Relaxed structures from a DFT study of Sb on Si's site at the double Shockley stacking fault (6,2) on (0001) in SiC (P63mc); 4H polytype

They can include metastable forms, forms that only their symmetry keeps from distorting, and reference structures, such as a clean host or a free molecule. Many lattices were held, and may come from another functional. Learned potentials proposed many of the starting structures, and made any amorphous part.

A periodic cell with the fault and a point defect at one site (144 C, 1 Sb and 143 Si atoms, charge +1), relaxed in r2SCAN:
288
Lattice="9.2277 -5.3276 0 0 10.6552 0 -1.538 0.8879 30.1994" pbc="T T T"
Si 7.69 -2.665 0.018
Si 3.076 -0.001 0.017
Si 6.152 -0.001 0.017
Si 1.538 2.664 0.017
Si 4.614 2.664 0.017
Si 7.689 2.663 0.018
Si 0 5.327 0.018
Si 3.076 5.327 0.018
Si 6.152 5.327 0.018
Si 1.538 7.99 0.017
Si 4.614 7.99 0.017
Si 0 10.654 0.017
C 4.615 -2.665 1.898
C 7.691 -2.665 1.899
C 0.001 -0.001 1.898
C 3.077 -0.001 1.898
C 6.153 -0.001 1.898
C 1.539 2.663 1.898
C 4.615 2.663 1.898
C 7.69 2.663 1.899
C 0.001 5.327 1.899
C 3.077 5.327 1.898
C 6.153 5.327 1.899
C 1.539 7.991 1.898
Si 7.691 -4.441 2.531
Si 3.077 -1.777 2.53
Si 6.153 -1.777 2.53
Si 1.539 0.887 2.53
Si 4.615 0.887 2.53
Si 7.691 0.887 2.531
Si 0.001 3.551 2.531
Si 3.077 3.551 2.53
Si 6.153 3.551 2.531
Si 1.539 6.215 2.531
Si 4.615 6.215 2.531
Si 0.001 8.879 2.53
C 7.691 -4.44 4.42
C 3.077 -1.776 4.42
C 6.153 -1.776 4.42
C 1.539 0.888 4.42
C 4.615 0.887 4.42
C 7.691 0.887 4.42
C 0.001 3.551 4.42
C 3.077 3.551 4.42
C 6.153 3.551 4.42
C 1.539 6.215 4.42
C 4.615 6.215 4.42
C 0.001 8.879 4.42
Si 4.615 -2.664 5.042
Si 7.691 -2.664 5.043
Si 0.001 0 5.043
Si 3.077 0 5.043
Si 6.153 0 5.043
Si 1.539 2.664 5.043
Si 4.615 2.663 5.043
Si 7.691 2.663 5.043
Si 0.001 5.327 5.043
Si 3.077 5.327 5.043
Si 6.153 5.327 5.043
Si 1.539 7.991 5.043
C 4.615 -2.663 6.928
C 7.691 -2.663 6.928
C 0.001 0 6.928
C 3.077 0 6.928
C 6.153 0 6.928
C 1.539 2.664 6.928
C 4.615 2.664 6.928
C 7.691 2.664 6.928
C 0.001 5.328 6.928
C 3.077 5.328 6.928
C 6.153 5.328 6.928
C 1.539 7.992 6.928
Si 6.153 -3.551 7.556
Si 1.539 -0.887 7.556
Si 4.615 -0.888 7.556
Si 7.691 -0.888 7.556
Si 0.001 1.776 7.555
Si 3.077 1.776 7.555
Si 6.153 1.776 7.556
Si 1.539 4.44 7.556
Si 4.615 4.44 7.556
Si 7.691 4.44 7.556
Si 0.001 7.104 7.556
Si 3.077 7.104 7.556
C 6.153 -3.551 9.449
C 1.539 -0.887 9.449
C 4.615 -0.887 9.45
C 7.691 -0.887 9.449
C 0.001 1.776 9.448
C 3.076 1.776 9.449
C 6.152 1.776 9.449
C 1.539 4.44 9.45
C 4.614 4.44 9.449
C 7.691 4.44 9.45
C 0.001 7.104 9.449
C 3.077 7.104 9.449
Si 4.615 -2.664 10.068
Si 7.691 -2.664 10.067
Si 0.001 0.001 10.068
Si 3.077 0 10.068
Si 6.153 0.001 10.068
Si 1.539 2.664 10.068
Si 4.614 2.664 10.067
Si 7.69 2.664 10.068
Si 0.001 5.328 10.068
Si 3.077 5.328 10.069
Si 6.152 5.328 10.068
Si 1.539 7.993 10.067
C 4.616 -2.664 11.959
C 7.692 -2.664 11.957
C 0.001 0 11.959
C 3.077 0 11.958
C 6.154 0 11.959
C 1.539 2.664 11.958
C 4.613 2.663 11.957
C 7.69 2.664 11.959
C 0.001 5.329 11.959
C 3.077 5.328 11.959
C 6.152 5.328 11.959
C 1.539 7.993 11.957
Si 7.69 -4.44 12.577
Si 3.078 -1.776 12.577
Si 6.155 -1.777 12.576
Si 1.539 0.888 12.577
Si 4.615 0.888 12.577
Si 7.691 0.889 12.58
Si 0.001 3.552 12.577
Si 3.077 3.552 12.577
Si 6.15 3.551 12.576
Si 1.539 6.219 12.576
Si 4.615 6.216 12.58
Si 0.001 8.88 12.577
C 7.691 -4.441 14.47
C 3.079 -1.776 14.471
C 6.159 -1.779 14.467
C 1.539 0.888 14.472
C 4.616 0.886 14.471
C 7.691 0.888 14.474
C 6.147 3.548 14.467
C 0.003 3.553 14.471
C 3.076 3.552 14.471
C 1.54 6.222 14.467
C 4.615 6.215 14.474
C 0 8.88 14.471
Si 6.154 -3.553 15.09
Si 1.54 -0.889 15.085
Si 4.624 -0.893 15.079
Si 7.693 -0.888 15.091
Si 0.001 1.776 15.085
Si 3.078 1.776 15.085
Si 6.152 1.774 15.091
Si 1.539 4.449 15.079
Si 4.613 4.439 15.091
Si 7.683 4.434 15.079
Si 0.001 7.105 15.091
Si 3.078 7.105 15.091
C 1.539 -0.887 16.988
C 4.634 -0.899 16.967
C 7.696 -0.89 16.986
C 0.002 1.775 16.988
C 3.076 1.775 16.988
C 6.149 1.772 16.986
C 4.61 4.438 16.986
C 7.672 4.429 16.967
C 1.539 4.461 16.967
C 0 7.108 16.986
C 3.078 7.108 16.986
C 6.157 7.099 16.986
Si 7.689 -2.663 17.609
Si 3.105 -0.016 17.56
Si 6.161 -0.003 17.606
Si 1.539 2.696 17.559
Si 4.616 2.664 17.609
Si 7.684 2.658 17.606
Si -0.001 5.336 17.605
Si 3.078 5.336 17.606
Si 6.145 5.325 17.606
Si 1.539 7.99 17.609
Si 4.621 7.985 17.606
Si -0.027 10.639 17.559
C 3.219 -0.083 19.445
C 1.537 2.829 19.445
C -0.143 10.572 19.445
C 7.695 -2.667 19.505
C 6.175 -0.009 19.501
C 7.67 2.649 19.501
C 4.608 2.66 19.505
C 6.129 5.318 19.501
C -0.004 5.353 19.501
C 3.079 5.352 19.501
C 1.538 7.998 19.505
C 4.634 7.976 19.501
Si 6.156 -1.779 20.138
Sb 1.538 0.888 20.134
Si 4.671 0.889 20.137
Si 7.69 0.888 20.135
Si 6.147 3.549 20.138
Si -0.03 3.601 20.137
Si 3.105 3.601 20.137
Si 1.538 6.221 20.138
Si 4.614 6.215 20.135
Si 7.632 6.216 20.137
Si -0.028 8.83 20.137
Si 3.104 8.829 20.137
C 7.69 -4.44 22.023
C 3.075 -1.775 22.022
C 6.151 -1.776 22.023
C 4.612 0.888 22.023
C 7.689 0.888 22.022
C 0 3.551 22.023
C 3.074 3.551 22.023
C 6.151 3.552 22.023
C 1.537 6.216 22.023
C 4.613 6.215 22.022
C -0.001 8.88 22.022
C 1.537 0.888 22.196
Si 4.616 -0.89 22.666
Si 7.685 -0.885 22.665
Si -0.033 1.794 22.709
Si 3.107 1.794 22.709
Si 6.155 1.777 22.665
Si 1.537 4.443 22.666
Si 4.616 4.443 22.665
Si 7.686 4.438 22.667
Si -0.002 7.099 22.665
Si 3.076 7.099 22.665
Si 6.146 7.105 22.665
Si 1.537 9.73 22.709
C 4.612 -0.888 24.554
C 7.688 -0.888 24.552
C -0.011 1.781 24.577
C 3.085 1.781 24.577
C 6.152 1.775 24.552
C 1.537 4.438 24.553
C 4.613 4.44 24.552
C 7.69 4.44 24.554
C -0.002 7.102 24.552
C 3.075 7.102 24.552
C 6.15 7.103 24.552
C 1.537 9.755 24.577
Si 6.151 -1.777 25.185
Si 1.537 0.887 25.194
Si 4.62 0.886 25.195
Si 7.689 0.887 25.185
Si -0.003 3.558 25.195
Si 3.077 3.558 25.194
Si 6.151 3.551 25.185
Si 1.537 6.215 25.185
Si 4.613 6.215 25.185
Si 7.682 6.214 25.195
Si -0.006 8.874 25.194
Si 3.08 8.873 25.194
C 6.152 -1.777 27.064
C 1.538 0.887 27.069
C 4.616 0.886 27.07
C 7.689 0.887 27.064
C 0 3.554 27.07
C 3.076 3.554 27.07
C 6.151 3.55 27.064
C 1.538 6.215 27.064
C 4.614 6.214 27.064
C 7.687 6.213 27.07
C -0.003 8.877 27.07
C 3.078 8.877 27.07
Si 7.689 -2.664 27.704
Si 3.077 -0.002 27.704
Si 6.153 -0.002 27.704
Si 1.538 2.665 27.705
Si 4.614 2.663 27.703
Si 7.688 2.662 27.704
Si 0 5.329 27.703
Si 3.076 5.329 27.704
Si 6.15 5.325 27.704
Si 1.538 7.99 27.703
Si 4.615 7.989 27.704
Si -0.002 10.653 27.705
C 4.615 -2.665 29.589
C 7.69 -2.665 29.589
C 3.076 -0.001 29.59
C 6.153 -0.002 29.59
C 1.538 2.663 29.59
C 4.614 2.663 29.589
C 7.689 2.662 29.589
C 0 5.328 29.589
C 3.076 5.328 29.589
C 6.151 5.326 29.589
C 1.538 7.991 29.589
C 0 10.654 29.59

A periodic cell with the fault and a point defect at one site (144 C, 1 Sb and 143 Si atoms, charge +1), relaxed in r2SCAN:
288
Lattice="9.2277 -5.3276 0 0 10.6552 0 -1.538 0.8879 30.1994" pbc="T T T"
C 3.219 -0.082 1.828
C 1.539 2.828 1.828
C 9.087 5.246 1.828
C 7.698 -2.668 1.891
C 6.177 -0.01 1.885
C 7.67 2.648 1.885
C 4.608 2.66 1.891
C 6.129 5.318 1.885
C -0.002 5.353 1.885
C 3.08 5.354 1.885
C 1.539 8 1.891
C 4.636 7.976 1.885
Si 6.16 -1.779 2.527
Sb 1.539 0.888 2.527
Si 4.672 0.886 2.526
Si 7.691 0.888 2.525
Si 6.147 3.548 2.527
Si -0.024 3.602 2.526
Si 3.103 3.602 2.526
Si 1.539 6.223 2.527
Si 4.615 6.216 2.525
Si 7.635 6.213 2.527
Si -0.029 8.832 2.526
Si 3.108 8.832 2.526
C 3.08 -1.774 4.418
C 6.156 -1.777 4.419
C 4.615 0.885 4.418
C 7.692 0.888 4.418
C 0.004 3.553 4.418
C 3.075 3.553 4.418
C 6.151 3.551 4.419
C 1.54 6.218 4.419
C 4.615 6.216 4.418
C 7.692 6.213 4.418
C 0 8.881 4.418
C 1.539 0.888 4.595
Si 4.621 -2.666 5.055
Si 7.691 -2.663 5.054
Si 3.111 -0.019 5.1
Si 6.159 -0.004 5.055
Si 1.54 2.703 5.1
Si 4.616 2.664 5.054
Si 7.685 2.661 5.055
Si 0.002 5.334 5.055
Si 3.077 5.334 5.055
Si 6.148 5.324 5.055
Si 1.539 7.991 5.054
Si -0.032 10.636 5.1
C 4.617 -2.664 6.935
C 7.692 -2.664 6.934
C 6.154 -0.001 6.935
C 4.613 2.663 6.934
C 7.689 2.664 6.935
C 0.002 5.33 6.935
C 3.076 5.33 6.935
C 6.151 5.326 6.935
C 1.539 7.993 6.934
C 3.087 -0.005 6.962
C 1.539 2.675 6.962
C -0.009 10.65 6.962
Si 6.153 -3.553 7.574
Si 4.624 -0.893 7.587
Si 7.692 -0.887 7.574
Si -0.003 1.779 7.585
Si 3.081 1.778 7.585
Si 6.152 1.774 7.574
Si 4.613 4.441 7.574
Si 7.681 4.434 7.587
Si 1.539 4.451 7.587
Si -0.001 7.105 7.574
Si 3.078 7.105 7.574
Si 1.539 9.763 7.585
C 6.152 -3.552 9.46
C 1.538 -0.888 9.466
C 4.618 -0.89 9.468
C 7.691 -0.887 9.46
C -0.001 1.777 9.466
C 3.077 1.777 9.466
C 6.151 1.776 9.46
C 1.538 4.444 9.468
C 4.613 4.44 9.46
C 7.686 4.438 9.468
C 0 7.105 9.46
C 3.076 7.105 9.46
Si 4.615 -2.665 10.093
Si 7.689 -2.663 10.093
Si 3.078 -0.001 10.094
Si 6.154 0 10.093
Si 1.538 2.666 10.094
Si 4.615 2.665 10.092
Si 7.689 2.663 10.093
Si -0.001 5.33 10.093
Si 3.077 5.33 10.093
Si 6.15 5.328 10.093
Si 1.538 7.991 10.092
Si -0.001 10.655 10.094
C 4.614 -2.664 11.973
C 7.689 -2.663 11.972
C 0 0 11.974
C 3.076 0 11.973
C 6.153 0.001 11.973
C 1.538 2.665 11.973
C 4.615 2.664 11.972
C 7.69 2.663 11.973
C -0.001 5.328 11.973
C 3.077 5.329 11.973
C 6.151 5.328 11.973
C 1.538 7.991 11.972
Si 7.689 -4.439 12.602
Si 3.076 -1.776 12.602
Si 6.152 -1.776 12.602
Si 1.538 0.888 12.603
Si 4.615 0.888 12.602
Si 7.69 0.888 12.604
Si 0 3.552 12.602
Si 3.077 3.552 12.602
Si 6.152 3.552 12.602
Si 1.538 6.216 12.602
Si 4.614 6.216 12.604
Si 0 8.879 12.602
C 7.69 -4.439 14.485
C 3.076 -1.776 14.485
C 6.152 -1.776 14.485
C 1.538 0.888 14.485
C 4.614 0.888 14.485
C 7.69 0.888 14.486
C 0 3.552 14.485
C 3.076 3.552 14.484
C 6.152 3.552 14.485
C 1.538 6.216 14.485
C 4.614 6.216 14.486
C 0 8.879 14.484
Si 6.152 -3.551 15.112
Si 1.538 -0.888 15.112
Si 4.614 -0.888 15.111
Si 7.69 -0.888 15.112
Si 0 1.776 15.112
Si 3.076 1.776 15.112
Si 6.152 1.776 15.112
Si 1.538 4.44 15.111
Si 4.614 4.44 15.112
Si 7.69 4.44 15.111
Si 0 7.104 15.112
Si 3.076 7.104 15.112
C 6.152 -3.552 16.996
C 1.538 -0.888 16.996
C 4.614 -0.888 16.996
C 7.689 -0.888 16.996
C 0 1.776 16.996
C 3.076 1.776 16.996
C 6.152 1.776 16.996
C 1.538 4.44 16.996
C 4.614 4.44 16.996
C 7.69 4.44 16.996
C 0 7.104 16.996
C 3.076 7.104 16.996
Si 4.614 -2.664 17.621
Si 7.69 -2.664 17.621
Si 0 0 17.621
Si 3.076 0 17.621
Si 6.151 0 17.621
Si 1.538 2.664 17.621
Si 4.614 2.664 17.621
Si 7.689 2.664 17.621
Si 0 5.328 17.621
Si 3.076 5.328 17.621
Si 6.152 5.328 17.621
Si 1.538 7.992 17.621
C 4.613 -2.663 19.508
C 7.689 -2.663 19.508
C -0.001 0.001 19.508
C 3.075 0.001 19.507
C 6.151 0.001 19.508
C 1.537 2.665 19.508
C 4.613 2.664 19.508
C 7.689 2.664 19.508
C -0.001 5.328 19.507
C 3.075 5.328 19.508
C 6.151 5.328 19.507
C 1.537 7.992 19.508
Si 7.689 -4.439 20.13
Si 3.075 -1.775 20.13
Si 6.151 -1.775 20.13
Si 1.537 0.889 20.13
Si 4.613 0.889 20.13
Si 7.689 0.888 20.13
Si -0.001 3.552 20.13
Si 3.075 3.552 20.13
Si 6.151 3.553 20.13
Si 1.537 6.216 20.13
Si 4.613 6.216 20.13
Si -0.001 8.88 20.13
C 7.688 -4.438 22.018
C 3.074 -1.774 22.017
C 6.15 -1.775 22.018
C 1.536 0.889 22.018
C 4.612 0.889 22.017
C 7.689 0.889 22.017
C -0.002 3.553 22.018
C 3.074 3.553 22.018
C 6.15 3.553 22.017
C 1.536 6.217 22.017
C 4.613 6.217 22.017
C -0.002 8.881 22.018
Si 6.15 -3.551 22.644
Si 1.536 -0.887 22.644
Si 4.613 -0.887 22.643
Si 7.688 -0.887 22.644
Si -0.001 1.777 22.644
Si 3.074 1.777 22.644
Si 6.15 1.777 22.641
Si 1.536 4.441 22.644
Si 4.612 4.441 22.643
Si 7.688 4.441 22.644
Si -0.002 7.105 22.643
Si 3.074 7.105 22.641
C 6.15 -3.551 24.54
C 1.537 -0.887 24.54
C 4.613 -0.887 24.539
C 7.689 -0.887 24.54
C -0.001 1.777 24.541
C 3.075 1.777 24.54
C 6.151 1.777 24.535
C 1.537 4.441 24.54
C 4.613 4.441 24.539
C 7.689 4.441 24.54
C -0.001 7.105 24.539
C 3.075 7.105 24.535
Si 7.688 -4.439 25.156
Si 3.076 -1.777 25.154
Si 6.151 -1.775 25.156
Si 1.538 0.889 25.156
Si 4.615 0.889 25.154
Si 7.688 0.89 25.154
Si -0.001 3.553 25.156
Si 3.075 3.553 25.156
Si 6.15 3.551 25.154
Si 1.538 6.218 25.154
Si 4.611 6.217 25.154
Si -0.001 8.88 25.156
C 6.152 -1.775 27.049
C 4.618 0.888 27.045
C 7.688 0.892 27.045
C 6.15 3.549 27.045
C 3.076 3.552 27.049
C 1.54 6.22 27.045
C 4.61 6.216 27.045
C 0 8.88 27.049
C 3.078 8.877 27.045
C 1.54 0.887 27.05
C 0 3.555 27.05
C 7.688 6.215 27.05
Si 4.615 -2.665 27.673
Si 7.689 -2.662 27.668
Si 0 -0.001 27.668
Si 3.085 -0.005 27.662
Si 6.154 0.001 27.673
Si 1.539 2.665 27.668
Si 4.613 2.662 27.673
Si 7.689 2.666 27.673
Si 0 5.339 27.662
Si 3.074 5.328 27.673
Si 6.143 5.323 27.661
Si 1.54 7.994 27.673
C 7.691 -2.664 29.574
C 0.001 0.001 29.574
C 3.096 -0.011 29.555
C 6.158 -0.001 29.573
C 1.538 2.664 29.574
C 4.611 2.66 29.573
C 7.689 2.67 29.573
C 0.001 5.35 29.555
C 3.071 5.327 29.573
C 6.134 5.317 29.555
C 1.541 7.997 29.573
C 4.619 7.987 29.573
Si 1.566 0.873 30.143
Si 0.001 3.583 30.143
Si 7.664 6.2 30.143
Si 3.084 -1.781 30.191
Si 6.152 -1.775 30.194
Si 4.623 0.885 30.191
Si 7.689 0.897 30.191
Si 6.145 3.546 30.191
Si 3.077 3.553 30.194
Si 1.54 6.225 30.191
Si 4.606 6.213 30.191
Si 0.001 8.879 30.194

A periodic cell with the fault and a point defect at one site (144 C, 1 Sb and 143 Si atoms, charge +1), relaxed in r2SCAN:
288
Lattice="9.2277 -5.3276 0 0 10.6552 0 -1.538 0.8879 30.1994" pbc="T T T"
Si 4.62 -2.667 0.007
Si 7.662 -2.616 0.01
Sb 0.002 -0.001 0.011
Si 3.135 0.001 0.009
Si 6.154 -0.001 0.008
Si 7.665 2.613 0.009
Si 1.57 2.711 0.009
Si 4.612 2.661 0.007
Si 0.002 5.331 0.007
Si 3.078 5.327 0.008
Si 6.097 5.329 0.009
Si 1.567 7.941 0.009
C 4.617 -2.665 1.894
C 7.692 -2.665 1.895
C 3.078 -0.001 1.895
C 6.154 -0.001 1.894
C 1.54 2.662 1.895
C 4.616 2.662 1.894
C 7.692 2.663 1.895
C 0.002 5.327 1.894
C 3.078 5.326 1.894
C 6.155 5.326 1.895
C 1.54 7.991 1.895
C 0.002 -0.001 2.071
Si 3.081 -1.779 2.538
Si 6.15 -1.774 2.538
Si 4.621 0.888 2.538
Si 7.691 0.882 2.537
Si 6.151 3.549 2.538
Si 0.003 3.554 2.538
Si 3.082 3.554 2.538
Si 1.541 6.209 2.537
Si 4.611 6.216 2.537
Si 7.659 -4.422 2.582
Si 1.573 0.906 2.581
Si 0.002 8.841 2.581
C 7.682 -4.435 4.449
C 3.077 -1.776 4.425
C 6.153 -1.776 4.424
C 1.55 0.893 4.449
C 4.617 0.887 4.424
C 7.691 0.886 4.424
C 0.002 3.549 4.425
C 3.079 3.551 4.424
C 6.155 3.552 4.425
C 1.54 6.213 4.424
C 4.615 6.215 4.424
C 0.002 8.867 4.449
Si 4.616 -2.665 5.057
Si 7.689 -2.658 5.067
Si 0.002 -0.001 5.066
Si 3.085 -0.002 5.067
Si 6.154 -0.001 5.057
Si 1.542 2.67 5.066
Si 4.616 2.663 5.057
Si 7.687 2.657 5.067
Si 0.002 5.327 5.057
Si 3.078 5.327 5.057
Si 6.146 5.326 5.066
Si 1.545 7.985 5.066
C 4.615 -2.664 6.936
C 7.69 -2.661 6.942
C 0.001 0 6.941
C 3.079 -0.001 6.942
C 6.153 0 6.936
C 1.539 2.667 6.942
C 4.614 2.664 6.936
C 7.688 2.662 6.942
C 0.001 5.328 6.936
C 3.077 5.328 6.936
C 6.15 5.327 6.942
C 1.541 7.99 6.942
Si 6.152 -3.551 7.575
Si 1.54 -0.889 7.576
Si 4.617 -0.889 7.576
Si 7.691 -0.886 7.575
Si 0.001 1.778 7.576
Si 3.077 1.776 7.575
Si 6.151 1.775 7.576
Si 1.539 4.442 7.576
Si 4.613 4.439 7.576
Si 7.689 4.439 7.576
Si 0.001 7.103 7.575
Si 3.078 7.103 7.575
C 6.152 -3.551 9.461
C 1.538 -0.887 9.461
C 4.615 -0.888 9.461
C 7.69 -0.886 9.461
C 0 1.777 9.461
C 3.076 1.777 9.461
C 6.151 1.776 9.461
C 1.538 4.442 9.461
C 4.613 4.44 9.461
C 7.689 4.44 9.461
C 0 7.104 9.461
C 3.077 7.104 9.461
Si 4.614 -2.663 10.089
Si 7.69 -2.663 10.088
Si 0 0.001 10.088
Si 3.076 0.001 10.088
Si 6.152 0.001 10.089
Si 1.538 2.665 10.088
Si 4.613 2.664 10.089
Si 7.689 2.664 10.088
Si 0 5.329 10.089
Si 3.076 5.328 10.089
Si 6.151 5.328 10.089
Si 1.538 7.992 10.088
C 4.614 -2.663 11.971
C 7.69 -2.663 11.97
C 0 0.001 11.97
C 3.076 0.001 11.97
C 6.152 0.001 11.971
C 1.538 2.665 11.97
C 4.614 2.665 11.97
C 7.69 2.665 11.97
C 0 5.329 11.97
C 3.076 5.329 11.971
C 6.152 5.329 11.97
C 1.538 7.993 11.97
Si 7.69 -4.439 12.598
Si 3.076 -1.775 12.597
Si 6.152 -1.775 12.598
Si 1.538 0.889 12.598
Si 4.614 0.889 12.598
Si 7.69 0.889 12.598
Si 0 3.553 12.598
Si 3.076 3.553 12.598
Si 6.151 3.553 12.598
Si 1.538 6.217 12.598
Si 4.614 6.217 12.598
Si 0 8.88 12.597
C 7.69 -4.439 14.482
C 3.076 -1.775 14.482
C 6.152 -1.775 14.482
C 1.537 0.889 14.482
C 4.614 0.889 14.482
C 7.689 0.889 14.482
C 0 3.553 14.482
C 3.076 3.553 14.482
C 6.152 3.553 14.482
C 1.538 6.217 14.482
C 4.614 6.217 14.482
C 0 8.881 14.482
Si 6.152 -3.551 15.107
Si 1.538 -0.887 15.107
Si 4.613 -0.887 15.107
Si 7.689 -0.887 15.107
Si 0 1.777 15.107
Si 3.076 1.777 15.106
Si 6.151 1.777 15.107
Si 1.537 4.441 15.107
Si 4.614 4.441 15.107
Si 7.689 4.441 15.107
Si 0 7.105 15.106
Si 3.076 7.105 15.107
C 6.151 -3.55 16.993
C 1.537 -0.886 16.993
C 4.613 -0.887 16.993
C 7.689 -0.887 16.993
C 0 1.777 16.994
C 3.076 1.777 16.993
C 6.152 1.777 16.993
C 1.538 4.441 16.993
C 4.614 4.441 16.993
C 7.689 4.441 16.994
C 0 7.105 16.993
C 3.075 7.105 16.993
Si 4.613 -2.662 17.616
Si 7.689 -2.663 17.616
Si -0.001 0.001 17.616
Si 3.075 0.002 17.615
Si 6.151 0.001 17.615
Si 1.538 2.665 17.616
Si 4.614 2.665 17.615
Si 7.689 2.665 17.616
Si -0.001 5.329 17.615
Si 3.075 5.329 17.615
Si 6.151 5.329 17.616
Si 1.537 7.993 17.615
C 4.613 -2.662 19.504
C 7.689 -2.662 19.505
C -0.002 0.002 19.505
C 3.074 0.002 19.504
C 6.151 0.001 19.504
C 1.537 2.666 19.504
C 4.613 2.666 19.504
C 7.689 2.665 19.504
C -0.001 5.329 19.504
C 3.075 5.33 19.504
C 6.151 5.329 19.505
C 1.536 7.993 19.504
Si 7.688 -4.438 20.125
Si 3.074 -1.774 20.123
Si 6.15 -1.774 20.125
Si 1.536 0.89 20.124
Si 4.612 0.89 20.123
Si 7.688 0.889 20.123
Si -0.001 3.553 20.124
Si 3.075 3.554 20.123
Si 6.151 3.553 20.125
Si 1.537 6.217 20.123
Si 4.613 6.218 20.125
Si -0.002 8.881 20.125
C 7.688 -4.438 22.016
C 3.074 -1.774 22.012
C 6.15 -1.774 22.015
C 1.536 0.89 22.015
C 4.612 0.89 22.012
C 7.688 0.889 22.012
C -0.001 3.553 22.015
C 3.075 3.554 22.012
C 6.151 3.553 22.015
C 1.536 6.217 22.012
C 4.613 6.218 22.015
C -0.002 8.881 22.015
Si 6.151 -3.55 22.64
Si 1.537 -0.887 22.637
Si 4.611 -0.886 22.636
Si 7.688 -0.886 22.638
Si -0.002 1.777 22.639
Si 3.076 1.779 22.636
Si 6.151 1.776 22.636
Si 1.538 4.442 22.636
Si 4.612 4.441 22.637
Si 7.688 4.442 22.639
Si -0.002 7.104 22.636
Si 3.073 7.106 22.636
C 6.151 -3.551 24.54
C 1.537 -0.887 24.535
C 4.61 -0.886 24.532
C 7.689 -0.887 24.535
C 0 1.777 24.54
C 3.078 1.779 24.532
C 6.152 1.773 24.532
C 1.541 4.442 24.532
C 4.614 4.441 24.535
C 7.689 4.441 24.54
C -0.001 7.101 24.532
C 3.073 7.107 24.532
Si 6.147 -1.77 25.146
Si 1.544 0.89 25.145
Si 4.614 0.889 25.15
Si 6.15 3.546 25.146
Si 0.005 3.557 25.145
Si 1.538 6.216 25.15
Si 4.607 6.218 25.146
Si 0.001 8.874 25.145
Si 7.69 -4.439 25.156
Si 3.075 -1.775 25.152
Si 7.689 0.888 25.152
Si 3.077 3.553 25.152
C 3.078 -1.777 27.047
C 6.145 -1.767 27.036
C 1.551 0.89 27.036
C 4.615 0.888 27.042
C 7.691 0.889 27.047
C 6.149 3.54 27.036
C 0.009 3.56 27.036
C 3.076 3.551 27.047
C 1.539 6.215 27.042
C 4.603 6.218 27.036
C 0.005 8.868 27.036
C 7.691 -4.44 27.076
Si 7.691 -2.628 27.631
Si 0.032 -0.018 27.631
Si 6.122 5.31 27.631
Si 4.614 -2.664 27.671
Si 3.086 -0.002 27.673
Si 6.15 0.008 27.673
Si 1.54 2.664 27.671
Si 4.609 2.658 27.673
Si 7.691 2.663 27.671
Si 0.003 5.335 27.673
Si 3.069 5.326 27.673
Si 1.545 7.985 27.673
C 7.692 -2.502 29.522
C 0.143 -0.082 29.521
C 6.013 5.245 29.522
C 4.622 -2.668 29.574
C 3.101 -0.009 29.573
C 6.149 0.023 29.573
C 4.598 2.647 29.573
C 1.534 2.659 29.574
C 7.692 2.67 29.574
C 3.055 5.319 29.574
C 0.007 5.351 29.573
C 1.558 7.974 29.573
